Relaxed surfaces of PdAg2 (I4/mmm)

Miller indices refer to the conventional cell with roughly a = 2.8 Å, c = 12.1 Å. A slab's termination, or an adsorbate's site, needn't be the most stable one. Unless it was free, the lattice is the bulk crystal's, which may come from another functional.

A (001) slab (6 Ag and 3 Pd atoms), relaxed in r2SCAN+rVV10:
9
Lattice="2.8619 0 0 0 2.8619 0 0 0 30.0451" pbc="T T F"
Ag 0 0 7.198
Pd 1.431 1.431 9.114
Ag 0 0 11.053
Ag 1.431 1.431 13.088
Pd 0 0 15.023
Ag 1.431 1.431 16.957
Ag 0 0 18.992
Pd 1.431 1.431 20.931
Ag 0 0 22.847

A (103) slab (14 Ag and 7 Pd atoms), relaxed in r2SCAN+rVV10:
21
Lattice="2.8619 0 0 -1.431 7.29 0 0 0 28.3177" pbc="T T F"
Ag 0 1.516 7.211
Ag 0 6.312 7.177
Pd 1.431 3.915 7.284
Pd 1.431 2.234 9.528
Ag 0 4.646 9.537
Ag 1.431 7.126 9.532
Pd 1.431 0.548 11.837
Ag 0 2.947 11.828
Ag 1.431 5.44 11.868
Ag 0 1.265 14.138
Ag 1.431 3.751 14.18
Pd 0 6.153 14.159
Ag 1.431 6.866 16.449
Ag 1.431 2.069 16.489
Pd 0 4.468 16.481
Ag 1.431 0.37 18.781
Pd 0 2.783 18.79
Ag 1.431 5.18 18.786
Pd 0 1.102 21.034
Ag 1.431 3.501 21.107
Ag 0 5.994 21.141

A (105) slab (18 Ag and 9 Pd atoms), relaxed in r2SCAN+rVV10:
27
Lattice="2.8619 0 0 -1.431 9.2686 0 0 0 30.1158" pbc="T T F"
Ag 0 2.577 7.27
Pd 1.431 4.864 7.862
Ag 0 7.187 8.313
Ag 0 0.293 8.939
Pd 1.431 2.604 9.631
Ag 0 4.956 10.217
Ag 1.431 7.372 10.796
Pd 1.431 0.427 11.394
Ag 0 2.754 12.029
Ag 1.431 5.161 12.666
Pd 0 7.494 13.209
Ag 0 0.551 13.812
Ag 1.431 2.95 14.502
Pd 0 5.281 15.058
Ag 1.431 7.613 15.614
Ag 1.431 0.744 16.303
Pd 0 3.069 16.907
Ag 1.431 5.402 17.45
Ag 0 7.809 18.087
Pd 0 0.868 18.722
Ag 1.431 3.191 19.32
Ag 0 5.607 19.899
Pd 1.431 7.959 20.484
Ag 1.431 1.002 21.177
Ag 0 3.376 21.803
Pd 1.431 5.699 22.254
Ag 0 7.986 22.846

A (107) slab (20 Ag and 10 Pd atoms), relaxed in r2SCAN+rVV10:
30
Lattice="2.8619 0 0 -1.431 11.6211 0 0 0 29.3363" pbc="T T F"
Ag 0 2.062 7.326
Pd 1.431 4.233 8.248
Ag 1.431 11.185 8.653
Ag 0 6.459 9.027
Pd 1.431 1.737 9.661
Ag 1.431 8.706 9.987
Ag 0 3.959 10.591
Pd 0 10.881 11.028
Ag 1.431 6.248 11.507
Ag 0 1.476 12.035
Pd 0 8.454 12.43
Ag 1.431 3.755 13.041
Ag 1.431 10.649 13.429
Pd 0 5.981 13.904
Ag 1.431 1.291 14.507
Ag 1.431 8.191 14.829
Pd 0 3.501 15.432
Ag 0 10.454 15.907
Ag 1.431 5.727 16.295
Pd 0 1.028 16.906
Ag 0 8.006 17.301
Ag 1.431 3.234 17.829
Pd 1.431 10.222 18.308
Ag 0 5.523 18.745
Ag 1.431 0.776 19.349
Pd 1.431 7.745 19.676
Ag 0 3.023 20.309
Ag 0 9.918 20.683
Pd 1.431 5.249 21.088
Ag 0 7.42 22.01
